Relaxed surfaces of TiRu3O8 (P21/c)

Miller indices refer to the conventional cell with roughly a = 5.5 Å, b = 4.6 Å, c = 10.2 Å, beta = 97.3°. A slab's termination, or an adsorbate's site, needn't be the most stable one. Unless it was free, the lattice is the bulk crystal's, which may come from another functional.

A (111) slab (128 O, 48 Ru and 16 Ti atoms), relaxed in r2SCAN:
192
Lattice="11.1964 0 0 -2.4118 14.0508 0 0 0 26.9452" pbc="T T F"
O 5.042 3.498 7.311
O 7.501 5.298 7.337
O 3.837 10.523 7.311
O 6.295 12.323 7.337
O 11.166 0.044 7.439
O 2.538 1.725 7.439
O 9.96 7.069 7.439
O 1.332 8.75 7.439
Ti 6.257 4.38 8.307
Ti 5.051 11.406 8.308
Ru 1.259 0.873 8.513
O 4.918 0.983 8.545
O 0.174 2.54 8.503
Ru 3.796 2.634 8.509
O 2.567 4.233 8.491
O 9.945 4.596 8.524
O 1.141 6.242 8.504
Ru 8.701 6.162 8.546
Ru 0.053 7.898 8.513
O 3.712 8.009 8.545
O -1.032 9.565 8.503
Ru 2.59 9.659 8.509
O 1.361 11.259 8.491
O 8.739 11.621 8.524
Ru 7.495 13.187 8.546
O -0.065 13.268 8.504
O 8.806 0.756 8.639
O 7.432 2.764 8.594
O 5.094 6 8.568
O 7.6 7.782 8.639
O 6.226 9.789 8.594
O 3.888 13.026 8.568
Ru 6.861 0.87 8.803
Ru 9.4 2.671 8.775
Ru 3.122 6.123 8.762
Ru 5.655 7.895 8.803
Ru 8.194 9.697 8.775
Ru 1.916 13.149 8.762
Ti 0.642 4.387 8.86
Ti -0.564 11.413 8.86
O 4.976 3.48 9.811
O 3.77 10.505 9.811
O 0.018 0.044 9.853
O 2.484 1.703 9.852
O 7.555 5.299 9.864
O -1.188 7.069 9.853
O 1.278 8.728 9.852
O 6.349 12.324 9.864
O 6.821 0.877 10.635
O 9.343 2.638 10.647
O 0.678 4.387 10.649
O 3.169 6.164 10.61
O 5.615 7.902 10.635
O 8.137 9.663 10.647
O -0.528 11.413 10.649
O 1.963 13.189 10.61
Ru 4.994 3.511 11.712
Ru 3.789 10.537 11.712
Ti 0.015 0.039 11.8
O 9.26 0.207 11.843
O 4.464 1.579 11.8
Ru 2.476 1.719 11.78
O 6.966 3.374 11.799
O 3.031 3.649 11.804
Ru 7.524 5.3 11.8
O 5.527 5.44 11.801
Ti -1.191 7.064 11.8
O 8.054 7.232 11.843
O 3.258 8.604 11.8
Ru 1.27 8.745 11.78
O 5.76 10.4 11.799
O 1.825 10.675 11.804
Ru 6.318 12.325 11.8
O 4.321 12.466 11.801
Ru 8.054 1.764 11.88
O 0.473 1.913 11.859
Ru 10.573 3.529 11.942
O 9.52 5.146 11.863
Ru 1.949 5.266 11.932
O 0.762 6.818 11.866
Ru 6.848 8.79 11.88
O -0.732 8.938 11.859
Ru 9.367 10.554 11.942
O 8.314 12.171 11.863
Ru 0.743 12.292 11.932
O -0.444 13.843 11.866
Ti 4.351 6.986 12.056
Ti 3.145 14.012 12.056
O 9.299 2.65 13.146
O 8.093 9.676 13.146
O 6.808 0.856 13.187
O 0.65 4.374 13.198
O 3.187 6.152 13.247
O 5.602 7.881 13.187
O -0.556 11.4 13.198
O 1.981 13.178 13.247
O 4.949 3.51 13.698
O 7.486 5.288 13.747
O 3.743 10.536 13.698
O 6.28 12.314 13.747
O 2.534 1.782 13.759
O -1.163 7.013 13.799
O 1.328 8.807 13.759
O -2.369 14.038 13.799
Ti 3.785 2.676 14.889
Ti 2.579 9.702 14.889
Ru 6.187 4.397 15.014
Ru 8.759 6.134 15.003
Ru 4.981 11.422 15.014
Ru 7.553 13.159 15.003
O 8.868 0.724 15.086
Ru 1.288 0.873 15.065
O 4.878 1.059 15.145
O 0.082 2.431 15.102
Ti 9.327 2.599 15.145
O 7.374 2.845 15.079
O 2.609 4.222 15.144
Ru 0.612 4.363 15.145
O 9.812 4.517 15.082
O 5.105 6.014 15.141
O 1.17 6.288 15.146
O 7.662 7.75 15.086
Ru 0.082 7.898 15.065
O 3.672 8.084 15.145
O -1.124 9.456 15.102
Ti 8.121 9.624 15.145
O 6.168 9.87 15.079
O 1.403 11.248 15.144
Ru -0.594 11.388 15.145
O 8.607 11.542 15.082
O 3.899 13.039 15.141
O -0.036 13.314 15.146
Ru 6.866 0.918 15.165
Ru 3.141 6.151 15.233
Ru 5.66 7.943 15.165
Ru 1.936 13.177 15.233
O -0.001 -0.001 16.298
O 2.521 1.761 16.31
O 4.967 3.499 16.336
O 7.458 5.275 16.296
O -1.207 7.025 16.298
O 1.315 8.786 16.31
O 3.761 10.524 16.336
O 6.252 12.301 16.296
O 6.858 0.934 17.093
O 9.324 2.593 17.092
O 0.581 4.364 17.081
O 3.16 6.183 17.134
O 5.652 7.96 17.093
O 8.118 9.619 17.092
O -0.625 11.389 17.081
O 1.954 13.208 17.134
Ru 2.481 1.768 18.143
Ti 7.494 5.275 18.086
Ru 1.275 8.793 18.143
Ti 6.288 12.301 18.086
Ru 5.014 3.539 18.183
Ru 9.932 6.991 18.17
Ru 3.808 10.565 18.183
Ru 8.726 14.017 18.17
O 0.535 1.881 18.307
O -0.67 8.907 18.307
Ru 5.546 0.003 18.436
O 9.168 0.098 18.443
O 4.424 1.654 18.4
Ru 8.083 1.764 18.432
O 6.995 3.421 18.441
Ru -0.565 3.501 18.399
O 3.042 3.662 18.378
O 9.388 5.067 18.421
O 0.704 6.899 18.351
Ru 4.34 7.029 18.436
O 7.962 7.123 18.443
O 3.218 8.68 18.4
Ru 6.877 8.79 18.432
O 5.789 10.446 18.441
Ru -1.771 10.526 18.399
O 1.836 10.688 18.378
O 8.182 12.092 18.421
O -0.502 13.924 18.351
O 5.569 5.429 18.454
O 4.363 12.455 18.454
Ti 1.879 5.283 18.638
Ti 0.673 12.308 18.638
O 6.804 0.912 19.506
O 9.373 2.594 19.507
O 5.598 7.938 19.506
O 8.167 9.619 19.506
O 0.635 4.365 19.608
O 3.093 6.165 19.634
O -0.571 11.39 19.608
O 1.888 13.19 19.634

A (111) slab (128 O, 48 Ru and 16 Ti atoms), relaxed in r2SCAN:
192
Lattice="11.1964 0 0 -2.4118 14.0508 0 0 0 26.9452" pbc="T T F"
O 5.033 3.498 7.317
O 7.492 5.296 7.339
O 3.827 10.523 7.317
O 6.286 12.322 7.339
O 11.164 0.04 7.436
O 2.537 1.722 7.436
O 9.958 7.065 7.436
O 1.331 8.748 7.436
Ti 6.255 4.38 8.319
Ti 5.049 11.405 8.32
Ru 1.258 0.866 8.523
O 4.908 0.982 8.549
O 0.178 2.533 8.506
Ru 3.791 2.634 8.508
O 2.569 4.23 8.495
O 9.938 4.59 8.521
O 1.138 6.235 8.51
Ru 8.698 6.162 8.54
Ru 0.052 7.891 8.523
O 3.702 8.008 8.549
O -1.027 9.558 8.506
Ru 2.585 9.66 8.508
O 1.363 11.255 8.495
O 8.732 11.615 8.521
Ru 7.492 13.187 8.54
O -0.067 13.26 8.51
O 8.8 0.76 8.625
O 7.422 2.768 8.602
O 5.089 6 8.575
O 7.595 7.786 8.625
O 6.216 9.793 8.602
O 3.883 13.025 8.575
Ru 6.854 0.871 8.8
Ru 9.396 2.67 8.775
Ru 3.119 6.118 8.775
Ru 5.648 7.897 8.8
Ru 8.19 9.696 8.775
Ru 1.913 13.143 8.775
Ti 0.633 4.378 8.855
Ti -0.573 11.404 8.855
O 2.494 1.706 9.843
O 4.971 3.487 9.818
O 1.288 8.732 9.843
O 3.765 10.512 9.818
O 0.008 0.035 9.853
O 7.552 5.297 9.866
O -1.198 7.061 9.853
O 6.347 12.322 9.866
O 6.819 0.882 10.632
O 9.337 2.636 10.64
O 0.679 4.372 10.644
O 3.158 6.157 10.619
O 5.613 7.908 10.632
O 8.131 9.661 10.64
O -0.527 11.397 10.644
O 1.952 13.182 10.619
Ru 4.988 3.515 11.72
Ru 3.783 10.54 11.72
O 9.246 0.218 11.841
O 4.47 1.581 11.799
Ru 2.477 1.714 11.774
O 6.953 3.385 11.8
O 3.016 3.654 11.807
Ru 7.523 5.294 11.8
O 5.526 5.445 11.806
Ti 9.933 6.995 11.802
O 8.04 7.244 11.841
O 3.264 8.606 11.799
Ru 1.271 8.74 11.774
O 5.747 10.41 11.8
O 1.811 10.68 11.807
Ru 6.317 12.319 11.8
O 4.32 12.47 11.806
Ti 8.727 14.02 11.802
Ru 8.042 1.78 11.878
O 0.491 1.88 11.85
Ru -0.598 3.48 11.937
O 9.535 5.111 11.863
Ru 1.932 5.276 11.925
O 0.755 6.825 11.855
Ru 6.836 8.806 11.878
O -0.715 8.905 11.85
Ru -1.804 10.506 11.937
O 8.329 12.137 11.863
Ru 0.726 12.302 11.925
O -0.451 13.85 11.855
Ti 4.377 7.006 12.071
Ti 3.171 14.031 12.071
O 9.301 2.639 13.146
O 8.095 9.665 13.146
O 6.801 0.868 13.197
O 0.654 4.361 13.19
O 3.183 6.155 13.232
O 5.595 7.893 13.197
O -0.552 11.386 13.19
O 1.977 13.181 13.232
O 2.541 1.769 13.748
O 4.953 3.508 13.713
O 1.335 8.795 13.748
O 3.747 10.533 13.713
O 7.482 5.302 13.755
O -1.165 7.023 13.799
O 6.276 12.327 13.756
O -2.371 14.049 13.799
Ti 3.759 2.657 14.874
Ti 2.553 9.682 14.874
Ru 6.204 4.387 15.02
Ru 8.734 6.183 15.008
Ru 4.998 11.412 15.02
Ru 7.528 13.208 15.008
O 8.851 0.757 15.095
Ru 1.3 0.857 15.067
O 4.872 1.056 15.147
O 0.096 2.419 15.104
Ti 9.4 2.668 15.143
O 7.381 2.838 15.09
O 2.61 4.218 15.139
Ru 0.613 4.369 15.145
O 9.798 4.551 15.082
O 5.119 6.008 15.138
O 1.183 6.278 15.145
O 7.645 7.783 15.095
Ru 0.094 7.882 15.067
O 3.666 8.082 15.147
O -1.11 9.445 15.104
Ti 8.194 9.693 15.143
O 6.175 9.863 15.09
O 1.404 11.243 15.139
Ru -0.592 11.394 15.145
O 8.592 11.577 15.082
O 3.914 13.034 15.138
O -0.023 13.303 15.145
Ru 6.865 0.923 15.171
Ru 3.147 6.148 15.225
Ru 5.659 7.948 15.171
Ru 1.942 13.173 15.225
O 0.005 0.002 16.306
O 2.523 1.755 16.313
O 4.978 3.506 16.326
O 7.457 5.291 16.301
O -1.201 7.027 16.306
O 1.317 8.78 16.313
O 3.772 10.531 16.326
O 6.251 12.316 16.301
O 6.848 0.931 17.102
O 9.334 2.602 17.092
O 0.583 4.366 17.079
O 3.165 6.176 17.127
O 5.642 7.956 17.102
O 8.128 9.627 17.092
O -0.622 11.391 17.079
O 1.959 13.202 17.127
Ru 2.488 1.766 18.146
Ti 7.503 5.285 18.09
Ru 1.282 8.791 18.146
Ti 6.297 12.31 18.09
Ru 5.017 3.545 18.171
Ru 9.936 6.993 18.17
Ru 3.811 10.57 18.171
Ru 8.73 14.018 18.17
O 0.541 1.877 18.32
O 0.714 6.895 18.343
O -0.664 8.902 18.32
O -0.492 13.92 18.343
Ru 5.551 0.003 18.437
O 9.163 0.104 18.439
O 4.434 1.655 18.396
Ru 8.084 1.772 18.423
O 6.998 3.428 18.435
Ru -0.562 3.501 18.405
O 3.047 3.663 18.371
O 9.395 5.073 18.424
Ru 4.345 7.028 18.437
O 7.957 7.13 18.439
O 3.228 8.68 18.396
Ru 6.878 8.797 18.423
Ru -1.768 10.526 18.405
O 5.792 10.453 18.435
O 1.841 10.688 18.371
O 8.189 12.099 18.424
O 5.567 5.433 18.45
O 4.361 12.458 18.45
Ti 1.881 5.283 18.626
Ti 0.675 12.308 18.626
O 6.804 0.915 19.509
O 9.375 2.598 19.509
O 5.599 7.94 19.509
O 8.169 9.623 19.509
O 0.644 4.366 19.607
O 3.103 6.165 19.628
O -0.561 11.392 19.606
O 1.897 13.19 19.628
